Relaxed crystal structures

BaCaTiF7 (P21/c), relaxed in r2SCAN+U:
{"group": "P2_1/c", "cell": {"a": 5.663, "b": 10.904, "c": 9.412, "beta": 91.87}, "sites": [["Ba", "4e", 0.223, 0.1561, 0.473], ["Ca", "4e", 0.2129, 0.5696, 0.3648], ["Ti", "4e", 0.3043, 0.6561, 0.7085], ["F", "4e", 0.0157, 0.7454, 0.7743], ["F", "4e", 0.0991, 0.5162, 0.1456], ["F", "4e", 0.1499, -0.0126, 0.1084], ["F", "4e", 0.2231, 0.7368, 0.5284], ["F", "4e", 0.4049, 0.1093, 0.8979], ["F", "4e", 0.4082, 0.5572, 0.8641], ["F", "4e", 0.4918, 0.698, 0.2765]]}

Na2Ti3F8 (C2/m), relaxed in r2SCAN+U:
{"group": "C2/m", "cell": {"a": 10.974, "b": 6.463, "c": 6.415, "beta": 125.01}, "sites": [["Na", "4i", 0.3536, 0, 0.5654], ["Ti", "2a", 0, 0, 0], ["Ti", "4e", 0.25, 0.25, 0], ["F", "4i", 0.101, 0, 0.7935], ["F", "4i", 0.3915, 0, 0.2237], ["F", "8j", 0.1653, 0.2252, 0.227]]}

CaTiF4 (R-3m), relaxed in r2SCAN+U:
{"group": "R-3m", "cell": {"a": 3.747, "c": 18.362}, "sites": [["Ti", "3a", 0, 0, 0], ["Ca", "3b", 0, 0, 0.5], ["F", "6c", 0, 0, 0.1216], ["F", "6c", 0, 0, 0.3714]]}

AgTiF6 (C2), relaxed in r2SCAN+U:
{"group": "C2", "cell": {"a": 13.103, "b": 7.521, "c": 8.613, "beta": 90.29}, "sites": [["Ag", "2a", 0, 0, 0], ["Ag", "4c", 0.2479, 0.241, 0.0024], ["Ti", "2b", 0, 0.9102, 0.5], ["Ti", "4c", 0.2481, 0.6559, 0.5072], ["F", "4c", 0.035, 0.9679, 0.6919], ["F", "4c", 0.0987, 0.736, 0.4632], ["F", "4c", 0.1009, 0.1911, 0.0822], ["F", "4c", 0.1052, 0.8089, 0.0597], ["F", "4c", 0.1171, 0.0911, 0.4532], ["F", "4c", 0.2045, 0.4264, 0.5399], ["F", "4c", 0.2063, 0.4911, 0.9266], ["F", "4c", 0.2225, 0.7621, 0.6867], ["F", "4c", 0.2437, 0.1523, 0.6976]]}

CsFe3Ti3F22 (P1), relaxed in r2SCAN+U:
{"group": "P1", "cell": {"a": 7.348, "b": 7.312, "c": 11.462, "alpha": 76.64, "beta": 111.1, "gamma": 119.23}, "sites": [["Cs", "1a", 0.1236, -0.0122, 0.2217], ["Fe", "1a", 0.5006, 0.0006, -0.0025], ["Fe", "1a", -0.0024, 0.502, -0.0041], ["Fe", "1a", 0.499, 0.4994, -0.0022], ["Ti", "1a", 0.4702, 0.63, 0.2926], ["Ti", "1a", 0.5256, 0.3686, 0.7035], ["Ti", "1a", -0.0115, -0.0132, 0.5143], ["F", "1a", 0.1934, 0.7959, 0.9676], ["F", "1a", 0.1919, 0.4215, 0.9663], ["F", "1a", 0.5692, 0.7956, 0.9645], ["F", "1a", 0.8099, 0.2069, 0.0344], ["F", "1a", 0.8101, 0.5778, 0.0388], ["F", "1a", 0.4384, 0.2032, 0.0423], ["F", "1a", 0.543, 0.5304, 0.1721], ["F", "1a", 0.5404, 0.8836, 0.1701], ["F", "1a", 0.1765, 0.5233, 0.1691], ["F", "1a", 0.4535, 0.4616, 0.8303], ["F", "1a", 0.4647, 0.1132, 0.8293], ["F", "1a", 0.8152, 0.4814, 0.8271], ["F", "1a", 0.3786, 0.7456, 0.363], ["F", "1a", 0.4006, 0.3798, 0.3709], ["F", "1a", 0.7574, 0.742, 0.3891], ["F", "1a", 0.6204, 0.2712, 0.6266], ["F", "1a", 0.5365, 0.5978, 0.6131], ["F", "1a", 0.2239, 0.2167, 0.6246], ["F", "1a", 0.2092, -0.0313, 0.4848], ["F", "1a", 0.7983, 1.0396, 0.546], ["F", "1a", 0.9545, 0.1343, 0.3597], ["F", "1a", -0.0374, 0.7694, 0.6295]]}

CsFe3Ti3F22 (P1), relaxed in r2SCAN+U:
{"group": "P1", "cell": {"a": 7.28, "b": 7.302, "c": 13.966, "alpha": 80.89, "beta": 112.67, "gamma": 120.11}, "sites": [["Cs", "1a", 0.3421, 0.0494, 0.4331], ["Fe", "1a", 0.4992, 0.0057, -0.0008], ["Fe", "1a", -0.0002, 0.5048, -0.0038], ["Fe", "1a", 0.5006, 0.5092, -0.0055], ["Ti", "1a", 0.5246, 0.6894, 0.2406], ["Ti", "1a", 0.4711, 0.3073, 0.7548], ["Ti", "1a", -0.1961, -0.2622, 0.6047], ["F", "1a", 0.1848, 0.7939, 0.9672], ["F", "1a", 0.1832, 0.4195, 0.964], ["F", "1a", 0.5578, 0.7976, 0.9663], ["F", "1a", 0.8138, 0.2177, 0.0286], ["F", "1a", 0.8177, 0.5941, 0.0273], ["F", "1a", 0.4416, 0.2203, 0.0255], ["F", "1a", 0.5652, 0.5667, 0.1373], ["F", "1a", 0.5635, 0.9265, 0.142], ["F", "1a", 0.205, 0.5642, 0.1397], ["F", "1a", 0.4422, 0.4564, 0.8518], ["F", "1a", 0.4294, 0.0867, 0.8538], ["F", "1a", 0.7913, 0.4371, 0.8538], ["F", "1a", 0.4605, 0.8121, 0.3155], ["F", "1a", 0.4527, 0.4446, 0.3046], ["F", "1a", 0.6536, 0.4948, 0.5308], ["F", "1a", 0.5225, 0.1749, 0.6804], ["F", "1a", 0.5693, 0.5584, 0.6824], ["F", "1a", 0.1771, 0.2081, 0.6842], ["F", "1a", -0.0087, -0.1237, 0.5345], ["F", "1a", 0.6671, 0.8959, 0.5736], ["F", "1a", 0.8255, -0.1826, 0.3065], ["F", "1a", 0.0094, 0.754, 0.7271]]}

RbFe5Ti5F36 (P2/m), relaxed in r2SCAN+U:
{"group": "P2/m", "cell": {"a": 12.71, "b": 7.275, "c": 10.154, "beta": 90.48}, "sites": [["Rb", "1h", 0.5, 0.5, 0.5], ["Fe", "1d", 0.5, 0, 0], ["Fe", "4o", 0.2529, 0.2486, -0.0003], ["Ti", "1b", 0, 0.5, 0], ["Ti", "2m", 0.3339, 0, 0.3115], ["Ti", "2n", 0.8311, 0.5, 0.3152], ["F", "2m", 0.2065, 0, 0.9616], ["F", "4o", 0.3956, 0.1877, 0.9592], ["F", "2m", 0.453, 0, 0.1778], ["F", "4o", 0.2731, 0.1803, 0.1797], ["F", "2m", 0.2162, 0, 0.3987], ["F", "4o", 0.3991, 0.1867, 0.3921], ["F", "2n", 0.7117, 0.5, 0.9571], ["F", "4o", 0.8986, 0.3182, 0.9616], ["F", "2n", 0.9563, 0.5, 0.1741], ["F", "4o", 0.7754, 0.322, 0.1772], ["F", "2n", 0.7077, 0.5, 0.3968], ["F", "4o", 0.8947, 0.3158, 0.392]]}

RbCo5Ti5F36 (P-1), relaxed in r2SCAN+U:
{"group": "P-1", "cell": {"a": 7.218, "b": 10.185, "c": 12.587, "alpha": 89.37, "beta": 89.79, "gamma": 89.55}, "sites": [["Rb", "1a", 0, 0, 0], ["Co", "1e", 0.5, 0.5, 0], ["Co", "2i", 0.2495, 0.5015, 0.7551], ["Co", "2i", 0.2533, 0.4997, 0.2466], ["Ti", "1g", 0, 0.5, 0.5], ["Ti", "2i", 0.0051, 0.1884, 0.3313], ["Ti", "2i", 0.499, 0.1923, 0.8341], ["F", "2i", 0.0023, 0.5388, 0.2057], ["F", "2i", 0.0036, 0.325, 0.4549], ["F", "2i", 0.006, 0.1127, 0.2046], ["F", "2i", 0.178, 0.6732, 0.7255], ["F", "2i", 0.1785, 0.8926, 0.6068], ["F", "2i", 0.1812, 0.4621, 0.6019], ["F", "2i", 0.1831, 0.5387, 0.3984], ["F", "2i", 0.1857, 0.3279, 0.2724], ["F", "2i", 0.194, 0.1103, 0.3914], ["F", "2i", 0.3101, 0.5436, 0.8977], ["F", "2i", 0.3111, 0.1072, 0.895], ["F", "2i", 0.3123, 0.8938, 0.1054], ["F", "2i", 0.3138, 0.3265, 0.7723], ["F", "2i", 0.3156, 0.6736, 0.2271], ["F", "2i", 0.3181, 0.4599, 0.1004], ["F", "2i", 0.4982, 0.5369, 0.7061], ["F", "2i", 0.4989, 0.3207, 0.9514], ["F", "2i", 0.4991, 0.8833, 0.2899]]}

K2Ba2Cu5Ti5F36 (P-1), relaxed in r2SCAN+U:
{"group": "P-1", "cell": {"a": 7, "b": 9.734, "c": 12.689, "alpha": 89.2, "beta": 88.14, "gamma": 85}, "sites": [["K", "2i", 0.4412, 0.3297, 0.3153], ["Ba", "2i", 0.0491, 0.6977, 0.166], ["Cu", "1a", 0, 0, 0], ["Cu", "2i", 0.249, 0.9887, 0.7567], ["Cu", "2i", 0.2503, 0.0147, 0.2377], ["Ti", "1f", 0.5, 0, 0.5], ["Ti", "2i", 0.018, 0.6547, 0.8352], ["Ti", "2i", 0.4873, 0.3236, 0.6717], ["F", "2i", 0.0084, 0.9537, 0.2794], ["F", "2i", 0.018, 0.2373, 0.0415], ["F", "2i", 0.062, 0.5393, 0.7213], ["F", "2i", 0.1393, 0.52, 0.9172], ["F", "2i", 0.1464, 0.2054, 0.2394], ["F", "2i", 0.1843, 0.054, 0.8929], ["F", "2i", 0.1919, 0.9279, 0.0875], ["F", "2i", 0.211, 0.4311, 0.1457], ["F", "2i", 0.2211, 0.7549, 0.7882], ["F", "2i", 0.2689, 0.2326, 0.7126], ["F", "2i", 0.2721, 0.6157, 0.351], ["F", "2i", 0.3104, 0.0699, 0.4131], ["F", "2i", 0.3182, 0.9608, 0.6072], ["F", "2i", 0.3648, 0.8234, 0.2521], ["F", "2i", 0.3802, 0.4374, 0.5749], ["F", "2i", 0.452, 0.4339, 0.7834], ["F", "2i", 0.4797, 0.8187, 0.4482], ["F", "2i", 0.4956, 0.073, 0.2118]]}

KFe5Ti5F36 (P2/m), relaxed in r2SCAN+U:
{"group": "P2/m", "cell": {"a": 12.856, "b": 7.401, "c": 7.471, "beta": 90.23}, "sites": [["K", "1e", 0.5, 0.5, 0], ["Fe", "1d", 0.5, 0, 0], ["Fe", "4o", 0.2489, 0.2465, -0.0021], ["Ti", "1b", 0, 0.5, 0], ["Ti", "2m", 0.3325, 0, 0.4232], ["Ti", "2n", 0.8297, 0.5, 0.4286], ["F", "2m", 0.2102, 0, 0.944], ["F", "4o", 0.3964, 0.1909, 0.9471], ["F", "2m", 0.451, 0, 0.2374], ["F", "4o", 0.2734, 0.1788, 0.2371], ["F", "2m", 0.2134, 0, 0.5358], ["F", "4o", 0.393, 0.1808, 0.5357], ["F", "2n", 0.709, 0.5, 0.9519], ["F", "4o", 0.8985, 0.3212, 0.9482], ["F", "2n", 0.955, 0.5, 0.2342], ["F", "4o", 0.7763, 0.324, 0.2397], ["F", "2n", 0.7116, 0.5, 0.5441], ["F", "4o", 0.8935, 0.3212, 0.5366]]}

RbFe5Ti5F36 (P2/m), relaxed in r2SCAN+U:
{"group": "P2/m", "cell": {"a": 12.836, "b": 7.365, "c": 7.599, "beta": 90.1}, "sites": [["Rb", "1h", 0.5, 0.5, 0.5], ["Fe", "1d", 0.5, 0, 0], ["Fe", "4o", 0.2524, 0.2484, -0.0066], ["Ti", "1b", 0, 0.5, 0], ["Ti", "2m", 0.3274, 0, 0.4103], ["Ti", "2n", 0.8349, 0.5, 0.4219], ["F", "2m", 0.2106, 0, 0.9451], ["F", "4o", 0.396, 0.1875, 0.9431], ["F", "2m", 0.4489, 0, 0.235], ["F", "4o", 0.2718, 0.1801, 0.2333], ["F", "2m", 0.2102, 0, 0.5261], ["F", "4o", 0.3903, 0.1802, 0.5251], ["F", "2n", 0.7122, 0.5, 0.9523], ["F", "4o", 0.8983, 0.3207, 0.953], ["F", "2n", 0.9569, 0.5, 0.2337], ["F", "4o", 0.7771, 0.3234, 0.2409], ["F", "2n", 0.7151, 0.5, 0.5376], ["F", "4o", 0.8961, 0.3201, 0.531]]}

KFe5Ti5F36 (P2/m), relaxed in r2SCAN+U:
{"group": "P2/m", "cell": {"a": 12.805, "b": 7.336, "c": 7.614, "beta": 90.24}, "sites": [["K", "1h", 0.5, 0.5, 0.5], ["Fe", "1d", 0.5, 0, 0], ["Fe", "4o", 0.2523, 0.2482, -0.0024], ["Ti", "1b", 0, 0.5, 0], ["Ti", "2m", 0.3311, 0, 0.4129], ["Ti", "2n", 0.8324, 0.5, 0.4189], ["F", "2m", 0.2095, 0, 0.9492], ["F", "4o", 0.3958, 0.1881, 0.945], ["F", "2m", 0.4508, 0, 0.2355], ["F", "4o", 0.273, 0.1797, 0.2369], ["F", "2m", 0.2151, 0, 0.5321], ["F", "4o", 0.3946, 0.1832, 0.524], ["F", "2n", 0.7122, 0.5, 0.947], ["F", "4o", 0.8985, 0.32, 0.9506], ["F", "2n", 0.9559, 0.5, 0.2326], ["F", "4o", 0.7764, 0.3229, 0.237], ["F", "2n", 0.7106, 0.5, 0.5296], ["F", "4o", 0.8937, 0.32, 0.529]]}
